Relaxed structures: R3c BiFeO3(11-20) on Pm-3m PbTiO3(110)

1 cell of BiFeO3(11-20) on 2 of PbTiO3(110), with [1-10-1] along [1-10]; the film is strained by +0.0% and −0.8% in the plane and +0.3% along its normal. The learned potential PET-MAD placed the film on the substrate, for up to three pairs of terminations. DFT then relaxed up to 6 Å on each side of the interface, with the rest of the substrate held and the rest of the film rigid, and the same atoms of each slab alone.

The interface (14 Bi, 14 Fe, 84 O, 14 Pb and 14 Ti atoms), relaxed in r2SCAN+rVV10:
140
Lattice="0 5.5573 0 -7.8592 0 0 0 0 51.84" pbc="T T F"
O -5.882 3.833 6.597
O -1.952 3.833 6.597
Pb -7.841 4.952 7.056
Pb -3.912 4.952 7.056
O -7.85 2.857 8.052
O -3.921 2.857 8.052
Ti -5.879 2.837 8.231
Ti -1.95 2.837 8.231
O -5.886 1.226 9.207
O -1.956 1.226 9.207
O -5.897 4.083 9.504
O -1.967 4.083 9.504
Ti -5.807 0.149 10.707
Ti -1.877 0.149 10.707
O -3.938 5.512 10.846
O -0.008 5.512 10.846
Pb -7.815 3.034 10.923
Pb -3.885 3.034 10.923
O -5.894 1.389 12.166
O -1.965 1.389 12.166
O -5.894 4.168 12.166
O -1.965 4.168 12.166
Pb -3.93 0 13.555
Pb 0 0 13.555
Ti -5.894 2.779 13.555
O -3.93 2.779 13.555
Ti -1.965 2.779 13.555
O 0 2.779 13.555
O -5.894 1.389 14.944
O -1.965 1.389 14.944
O -5.894 4.168 14.944
O -1.965 4.168 14.944
Ti -5.894 0 16.334
O -3.93 0 16.334
Ti -1.965 0 16.334
O 0 0 16.334
Pb -3.93 2.779 16.334
Pb 0 2.779 16.334
O -5.894 1.389 17.723
O -1.965 1.389 17.723
O -5.894 4.168 17.723
O -1.965 4.168 17.723
Pb -3.93 0 19.112
Pb 0 0 19.112
Ti -5.894 2.779 19.112
O -3.93 2.779 19.112
Ti -1.965 2.779 19.112
O 0 2.779 19.112
O -1.95 1.312 20.451
O -5.841 1.37 20.511
O -1.949 4.09 20.549
O -5.825 4.152 20.492
O -7.823 5.494 21.799
Ti -5.984 0.043 21.889
Ti -2.031 0.058 21.895
Pb -4.063 2.906 21.861
Pb -0.145 2.904 21.883
O -3.89 5.506 21.943
O -1.799 1.406 23.216
O -5.894 4.078 23.229
O -1.824 4.183 23.34
O -5.902 1.292 23.355
O -3.886 2.709 24.508
Pb -4.088 0.131 24.678
Pb -0.181 0.108 24.689
Ti -5.976 2.82 24.652
Ti -2.079 2.79 24.667
O -7.807 2.775 24.851
O -2.004 1.232 25.912
O -5.591 4.16 25.995
O -5.666 1.484 26.176
O -2.046 3.92 26.222
O -7.843 5.295 27.199
Fe -2.019 0.079 27.445
Fe -5.966 0.066 27.454
Bi -4.238 3.075 27.458
Bi -0.265 3.099 27.466
O -3.93 5.325 27.791
O -6.042 3.758 28.598
O -1.57 1.385 28.789
O -1.61 4.136 28.938
O -6.052 0.985 29.157
O -3.925 2.499 29.855
Bi -0.273 0.264 30.244
Bi -4.187 0.266 30.261
Fe -5.961 2.759 30.264
Fe -2.043 2.773 30.253
O -7.844 2.494 30.657
O -2.128 1.017 31.391
O -5.502 4.146 31.535
O -5.486 1.373 31.764
O -2.076 3.813 31.898
O -7.845 5.275 32.673
Bi -4.197 3.033 33.043
Bi -0.268 3.031 33.036
Fe -5.964 5.532 33.046
Fe -2.034 5.532 33.033
O -3.914 5.273 33.405
O -6.007 3.813 34.179
O -1.611 1.329 34.327
O -1.612 4.106 34.537
O -6.006 1.034 34.685
O -3.915 2.496 35.459
Bi -4.197 0.253 35.823
Bi -0.268 0.254 35.83
Fe -5.963 2.754 35.819
Fe -2.035 2.754 35.833
O -7.844 2.494 36.191
O -2.077 1.034 36.966
O -5.541 4.107 37.113
O -5.542 1.328 37.324
O -2.076 3.813 37.471
O -7.845 5.275 38.245
Bi -4.197 3.033 38.616
Bi -0.268 3.031 38.609
Fe -5.964 5.532 38.619
Fe -2.034 5.532 38.605
O -3.914 5.273 38.977
O -6.007 3.813 39.752
O -1.611 1.329 39.9
O -1.601 4.123 40.112
O -6.037 1.046 40.226
O -3.864 2.546 40.917
Bi -4.051 0.327 41.233
Bi -0.215 0.286 41.37
Fe -5.963 2.804 41.412
Fe -2.015 2.845 41.482
O -0.002 2.483 41.808
O -2.176 1.077 42.494
O -5.252 1.442 42.711
O -5.587 4.06 42.837
O -2.348 3.879 43.11
O -7.668 0.238 43.704
Fe -5.838 0.239 44.041
Fe -2.428 5.516 44.049
Bi -4.327 2.961 44.254
Bi -0.286 2.221 44.466
O -4.212 5.172 44.73
O -6.125 1.81 45.185
O -1.792 1.031 45.349

The strained slab of R3c BiFeO3(11-20) alone (14 Bi, 14 Fe and 42 O atoms), relaxed in r2SCAN+rVV10:
70
Lattice="0 5.5573 0 -7.8592 0 0 0 0 33.6" pbc="T T F"
O -5.748 1.305 7.338
O -2.138 1.819 7.406
O -0.163 5.176 7.867
Bi -4.122 2.333 8.223
Bi -0.312 2.955 8.348
Fe -1.883 0.209 8.478
Fe -6.23 5.545 8.514
O -3.791 0.26 8.862
O -6.211 3.855 9.501
O -1.645 4.058 9.72
O -1.294 1.408 9.844
O -6.155 1.03 10.148
O -3.907 2.469 10.726
Fe -5.94 2.84 11.123
Bi -4.133 0.286 11.237
Fe -2.008 2.803 11.195
Bi -0.132 0.294 11.342
O -7.812 2.507 11.718
O -2.153 1.04 12.351
O -5.498 4.135 12.491
O -5.474 1.37 12.72
O -2.062 3.83 12.871
O -7.831 5.292 13.646
Bi -4.183 3.05 14.016
Bi -0.254 3.049 14.009
Fe -5.95 5.55 14.019
Fe -2.02 5.55 14.005
O -3.9 5.29 14.377
O -5.993 3.83 15.152
O -1.597 1.346 15.3
O -1.598 4.124 15.51
O -5.992 1.052 15.657
O -3.901 2.514 16.432
Bi -4.184 0.27 16.796
Bi -0.254 0.271 16.802
Fe -5.949 2.771 16.792
Fe -2.021 2.771 16.805
O -7.83 2.512 17.164
O -2.063 1.052 17.939
O -5.527 4.125 18.086
O -5.527 1.345 18.296
O -2.062 3.83 18.444
O -7.831 5.292 19.218
Bi -4.183 3.05 19.589
Bi -0.254 3.049 19.582
Fe -5.95 5.55 19.592
Fe -2.02 5.55 19.578
O -3.9 5.29 19.95
O -5.993 3.83 20.725
O -1.597 1.346 20.873
O -1.587 4.14 21.085
O -6.023 1.064 21.199
O -3.85 2.563 21.889
Bi -4.037 0.344 22.205
Bi -0.201 0.303 22.343
Fe -5.949 2.821 22.385
Fe -2.001 2.862 22.455
O -7.847 2.5 22.78
O -2.162 1.094 23.467
O -5.238 1.459 23.683
O -5.573 4.077 23.809
O -2.334 3.896 24.082
O -7.654 0.255 24.676
Fe -5.824 0.256 25.014
Fe -2.414 5.533 25.021
Bi -4.313 2.978 25.227
Bi -0.272 2.238 25.439
O -4.198 5.19 25.702
O -6.111 1.828 26.158
O -1.779 1.048 26.322

The interface (14 Bi, 14 Fe, 84 O, 14 Pb and 14 Ti atoms), relaxed in r2SCAN+rVV10:
140
Lattice="0 5.5573 0 -7.8592 0 0 0 0 51.84" pbc="T T F"
O -5.882 3.833 6.515
O -1.952 3.833 6.515
Pb -7.841 4.952 6.974
Pb -3.912 4.952 6.974
O -7.85 2.857 7.97
O -3.921 2.857 7.97
Ti -5.879 2.837 8.149
Ti -1.95 2.837 8.149
O -5.886 1.226 9.125
O -1.956 1.226 9.125
O -5.897 4.083 9.421
O -1.967 4.083 9.421
Ti -5.807 0.149 10.625
Ti -1.877 0.149 10.625
Pb -7.815 3.034 10.841
Pb -3.885 3.034 10.841
O -3.938 5.512 10.764
O -0.008 5.512 10.764
O -5.894 1.389 12.084
O -1.965 1.389 12.084
O -5.894 4.168 12.084
O -1.965 4.168 12.084
Pb -3.93 0 13.473
Pb 0 0 13.473
Ti -5.894 2.779 13.473
O -3.93 2.779 13.473
Ti -1.965 2.779 13.473
O 0 2.779 13.473
O -5.894 1.389 14.862
O -1.965 1.389 14.862
O -5.894 4.168 14.862
O -1.965 4.168 14.862
Ti -5.894 0 16.252
O -3.93 0 16.252
Ti -1.965 0 16.252
O 0 0 16.252
Pb -3.93 2.779 16.252
Pb 0 2.779 16.252
O -5.894 1.389 17.641
O -1.965 1.389 17.641
O -5.894 4.168 17.641
O -1.965 4.168 17.641
Pb -3.93 0 19.03
Pb 0 0 19.03
Ti -5.894 2.779 19.03
O -3.93 2.779 19.03
Ti -1.965 2.779 19.03
O 0 2.779 19.03
O -5.821 1.336 20.389
O -1.949 1.384 20.441
O -1.928 4.159 20.404
O -5.842 4.115 20.451
O -7.82 5.538 21.724
Ti -5.991 0.039 21.808
Ti -2.039 0.02 21.821
Pb -4.089 2.839 21.787
Pb -0.164 2.837 21.783
O -3.887 5.488 21.858
O -1.78 4.097 23.132
O -5.863 1.395 23.174
O -1.849 1.308 23.269
O -5.902 4.183 23.253
O -3.885 2.823 24.432
Ti -5.986 2.768 24.585
Ti -2.088 2.798 24.591
Pb -4.114 5.488 24.571
Pb -0.195 5.501 24.598
O -7.809 2.705 24.769
O -1.992 4.301 25.832
O -5.573 1.371 25.921
O -2.059 1.616 26.148
O -5.693 4.045 26.086
O -7.848 0.248 27.115
Bi -4.236 2.449 27.378
Bi -0.279 2.444 27.382
Fe -5.976 5.471 27.374
Fe -2.023 5.463 27.366
O -3.934 0.207 27.717
O -6.048 1.777 28.516
O -1.574 4.154 28.71
O -1.615 1.403 28.858
O -6.061 4.546 29.073
O -3.932 3.035 29.782
Fe -5.968 2.772 30.182
Fe -2.049 2.763 30.176
Bi -4.194 5.266 30.183
Bi -0.275 5.271 30.168
O -7.851 3.044 30.578
O -2.136 4.521 31.311
O -5.509 1.387 31.457
O -5.495 4.165 31.684
O -2.085 1.722 31.821
O -7.853 0.261 32.596
Fe -5.973 0.003 32.969
Fe -2.042 0.003 32.955
Bi -4.206 2.503 32.966
Bi -0.276 2.504 32.959
O -3.923 0.262 33.327
O -6.015 1.723 34.102
O -1.62 4.207 34.25
O -1.62 1.429 34.46
O -6.014 4.501 34.607
O -3.924 3.039 35.382
Fe -5.972 2.782 35.742
Bi -4.206 5.283 35.746
Fe -2.043 2.782 35.755
Bi -0.276 5.282 35.752
O -7.852 3.041 36.114
O -2.086 4.501 36.889
O -5.55 1.428 37.036
O -5.55 4.208 37.246
O -2.085 1.722 37.394
O -7.853 0.261 38.168
Fe -5.973 0.003 38.542
Fe -2.042 0.003 38.528
Bi -4.206 2.503 38.539
Bi -0.276 2.504 38.532
O -3.923 0.262 38.9
O -6.015 1.723 39.675
O -1.62 4.207 39.822
O -1.629 1.41 40.006
O -5.989 4.509 40.167
O -3.873 3.064 40.873
Bi -4.056 5.249 41.187
Fe -5.959 2.807 41.297
Fe -1.991 2.76 41.338
Bi -0.213 5.258 41.269
O -7.844 3.041 41.644
O -5.34 1.463 42.503
O -2.084 4.514 42.482
O -5.456 4.093 42.824
O -2.281 1.759 42.916
O -7.705 0.259 43.497
Fe -5.862 0.105 43.812
Fe -2.25 0.11 43.933
Bi -4.266 2.455 44.169
O -4.045 0.201 44.434
Bi -0.246 2.189 44.419
O -6.108 1.61 45.073
O -1.521 0.882 45.424

The strained slab of R3c BiFeO3(11-20) alone (14 Bi, 14 Fe and 42 O atoms), relaxed in r2SCAN+rVV10:
70
Lattice="0 5.5573 0 -7.8592 0 0 0 0 33.6" pbc="T T F"
O -5.418 1.009 7.072
O -2.167 1.653 7.444
O -0.079 0.114 8.035
Bi -4.125 2.222 8.142
Bi -0.323 2.441 8.362
Fe -6.13 0.091 8.524
Fe -1.904 0.038 8.653
O -3.803 0.246 9.015
O -6.271 1.676 9.631
O -1.496 4.008 9.65
O -1.393 1.358 10.008
O -6.025 4.467 10.06
O -3.898 2.971 10.856
Fe -5.923 2.703 11.181
Fe -2.023 2.746 11.233
Bi -4.173 5.198 11.24
Bi -0.116 5.199 11.343
O -7.817 3.011 11.682
O -2.072 4.497 12.332
O -5.509 1.353 12.509
O -5.559 4.125 12.745
O -2.068 1.7 12.868
O -7.837 0.238 13.642
Bi -4.189 2.48 14.013
Bi -0.26 2.481 14.006
Fe -5.956 5.538 14.016
Fe -2.026 5.537 14.002
O -3.906 0.239 14.374
O -5.999 1.7 15.149
O -1.603 4.184 15.297
O -1.604 1.406 15.507
O -5.998 4.478 15.654
O -3.907 3.017 16.429
Fe -5.955 2.759 16.789
Fe -2.027 2.759 16.802
Bi -4.189 5.26 16.792
Bi -0.26 5.259 16.799
O -7.836 3.018 17.161
O -2.069 4.478 17.935
O -5.533 1.405 18.083
O -5.533 4.185 18.293
O -2.068 1.7 18.441
O -7.837 0.238 19.215
Bi -4.189 2.48 19.585
Bi -0.26 2.481 19.579
Fe -5.956 5.538 19.588
Fe -2.026 5.537 19.575
O -3.906 0.239 19.947
O -5.999 1.7 20.722
O -1.603 4.184 20.869
O -1.613 1.387 21.052
O -5.972 4.486 21.214
O -3.856 3.041 21.919
Bi -4.04 5.226 22.234
Fe -5.942 2.784 22.344
Bi -0.196 5.236 22.315
Fe -1.975 2.738 22.385
O -7.828 3.018 22.69
O -5.324 1.44 23.55
O -2.067 4.491 23.529
O -5.439 4.07 23.871
O -2.265 1.736 23.963
O -7.688 0.236 24.544
Fe -5.845 0.082 24.858
Fe -2.233 0.087 24.98
Bi -4.25 2.433 25.215
O -4.028 0.178 25.481
Bi -0.229 2.166 25.466
O -6.092 1.587 26.12
O -1.505 0.859 26.471

The interface (14 Bi, 14 Fe, 84 O, 14 Pb and 14 Ti atoms), relaxed in r2SCAN+rVV10:
140
Lattice="0 5.5573 0 -7.8592 0 0 0 0 51.84" pbc="T T F"
O -5.882 3.833 6.621
O -1.952 3.833 6.621
Pb -7.841 4.952 7.08
Pb -3.912 4.952 7.08
O -7.85 2.857 8.076
O -3.921 2.857 8.076
Ti -5.879 2.837 8.255
Ti -1.95 2.837 8.255
O -5.886 1.226 9.232
O -1.956 1.226 9.232
O -5.897 4.083 9.528
O -1.967 4.083 9.528
Ti -5.807 0.149 10.731
Ti -1.877 0.149 10.731
Pb -7.815 3.034 10.947
Pb -3.885 3.034 10.947
O -3.938 5.512 10.87
O -0.008 5.512 10.87
O -5.894 1.389 12.19
O -1.965 1.389 12.19
O -5.894 4.168 12.19
O -1.965 4.168 12.19
Pb -3.93 0 13.579
Pb 0 0 13.579
Ti -5.894 2.779 13.579
O -3.93 2.779 13.579
Ti -1.965 2.779 13.579
O 0 2.779 13.579
O -5.894 1.389 14.968
O -1.965 1.389 14.968
O -5.894 4.168 14.968
O -1.965 4.168 14.968
Ti -5.894 0 16.358
O -3.93 0 16.358
Ti -1.965 0 16.358
O 0 0 16.358
Pb -3.93 2.779 16.358
Pb 0 2.779 16.358
O -5.894 1.389 17.747
O -1.965 1.389 17.747
O -5.894 4.168 17.747
O -1.965 4.168 17.747
Pb -3.93 0 19.136
Pb 0 0 19.136
Ti -5.894 2.779 19.136
O -3.93 2.779 19.136
Ti -1.965 2.779 19.136
O 0 2.779 19.136
O -5.879 1.312 20.476
O -1.912 1.371 20.536
O -1.895 4.153 20.516
O -5.878 4.091 20.573
O -3.893 5.494 21.823
Ti -2.054 0.042 21.913
Ti -5.961 0.057 21.919
Pb -4.076 2.902 21.907
Pb -0.135 2.905 21.885
O -7.819 5.507 21.967
O -5.729 1.407 23.239
O -1.964 4.078 23.253
O -1.972 1.293 23.379
O -5.754 4.184 23.364
O -7.815 2.709 24.533
Pb -4.111 0.108 24.713
Pb -0.159 0.131 24.702
Ti -6.008 2.789 24.691
Ti -2.047 2.819 24.677
O -3.878 2.776 24.874
O -5.933 1.232 25.936
O -1.661 4.16 26.019
O -1.737 1.484 26.2
O -5.976 3.92 26.246
O -3.913 5.295 27.223
Fe -5.948 0.079 27.469
Fe -2.037 0.067 27.478
Bi -4.195 3.099 27.49
Bi -0.308 3.075 27.482
O 0 5.326 27.815
O -2.112 3.758 28.622
O -5.499 1.385 28.813
O -5.539 4.136 28.962
O -2.123 0.985 29.181
O -7.854 2.499 29.879
Bi -4.203 0.264 30.268
Bi -0.257 0.266 30.284
Fe -5.972 2.773 30.277
Fe -2.032 2.759 30.287
O -3.914 2.494 30.681
O -6.057 1.017 31.415
O -1.572 4.146 31.559
O -1.556 1.373 31.788
O -6.006 3.813 31.922
O -3.915 5.275 32.697
Bi -4.197 3.032 33.06
Bi -0.268 3.033 33.067
Fe -5.963 5.532 33.056
Fe -2.035 5.532 33.07
O -7.844 5.273 33.428
O -2.077 3.813 34.203
O -5.541 1.329 34.351
O -5.541 4.106 34.561
O -2.076 1.034 34.709
O -7.845 2.496 35.483
Bi -0.268 0.253 35.847
Fe -2.034 2.754 35.843
Bi -4.197 0.254 35.853
Fe -5.964 2.754 35.856
O -3.914 2.495 36.215
O -6.007 1.034 36.99
O -1.611 4.108 37.137
O -1.612 1.328 37.347
O -6.006 3.813 37.495
O -3.915 5.275 38.269
Bi -4.197 3.032 38.633
Bi -0.268 3.033 38.64
Fe -5.963 5.532 38.629
Fe -2.035 5.532 38.643
O -7.844 5.273 39.001
O -2.077 3.813 39.776
O -5.541 1.329 39.924
O -5.537 4.125 40.093
O -2.109 1.004 40.291
O -0.035 2.519 41.023
Bi -0.27 0.243 41.413
Bi -4.254 0.264 41.37
Fe -6.026 2.78 41.395
Fe -1.981 2.767 41.439
O -3.855 2.493 41.779
O -6.042 1.107 42.443
O -1.572 4.211 42.669
O -5.954 3.881 42.905
O -1.535 1.37 42.999
Bi -4.201 3.22 44.034
O -4.076 5.556 44.047
Fe -2.164 5.555 44.04
Fe -5.871 0.643 44.268
Bi -0.109 3.407 44.481
O -7.329 5.346 44.84
O -5.714 2.237 45.169
O -1.9 4.323 45.326

The strained slab of R3c BiFeO3(11-20) alone (14 Bi, 14 Fe and 42 O atoms), relaxed in r2SCAN+rVV10:
70
Lattice="0 5.5573 0 -7.8592 0 0 0 0 32" pbc="T T F"
O -1.82 1.307 6.561
O -6.067 1.822 6.631
O -4.093 5.176 7.091
Bi -0.193 2.334 7.447
Bi -4.242 2.955 7.571
Fe -5.812 0.21 7.702
Fe -2.3 5.547 7.737
O -7.721 0.26 8.085
O -2.282 3.856 8.723
O -5.574 4.059 8.946
O -5.223 1.409 9.068
O -2.225 1.03 9.371
O -7.837 2.469 9.95
Fe -2.011 2.84 10.345
Fe -5.939 2.803 10.419
Bi -0.204 0.286 10.46
Bi -4.062 0.296 10.566
O -3.883 2.51 10.941
O -6.084 1.04 11.576
O -1.569 4.133 11.715
O -1.546 1.37 11.944
O -5.992 3.83 12.095
O -3.901 5.292 12.87
Bi -4.184 3.048 13.233
Bi -0.254 3.049 13.24
Fe -5.95 5.549 13.229
Fe -2.021 5.549 13.243
O -7.83 5.29 13.601
O -2.063 3.83 14.376
O -5.527 1.346 14.524
O -5.528 4.123 14.734
O -2.062 1.051 14.881
O -7.831 2.513 15.656
Bi -4.183 0.271 16.026
Bi -0.254 0.27 16.02
Fe -5.95 2.77 16.029
Fe -2.02 2.771 16.016
O -3.9 2.511 16.388
O -5.993 1.051 17.163
O -1.598 4.124 17.31
O -1.598 1.345 17.52
O -5.992 3.83 17.668
O -3.901 5.292 18.442
Bi -4.184 3.048 18.806
Bi -0.254 3.049 18.813
Fe -5.95 5.549 18.802
Fe -2.021 5.549 18.816
O -7.83 5.29 19.174
O -2.063 3.83 19.949
O -5.527 1.346 20.097
O -5.523 4.141 20.266
O -2.095 1.02 20.464
O -0.022 2.536 21.196
Bi -4.241 0.28 21.543
Bi -0.256 0.259 21.586
Fe -6.012 2.797 21.568
Fe -1.968 2.783 21.612
O -3.842 2.509 21.952
O -6.028 1.123 22.616
O -1.558 4.228 22.842
O -5.94 3.898 23.078
O -1.521 1.387 23.172
O -4.062 0.016 24.22
Fe -2.15 0.014 24.213
Bi -4.187 3.236 24.207
Fe -5.857 0.66 24.441
Bi -0.095 3.424 24.654
O -7.315 5.363 25.013
O -5.701 2.254 25.342
O -1.886 4.339 25.499
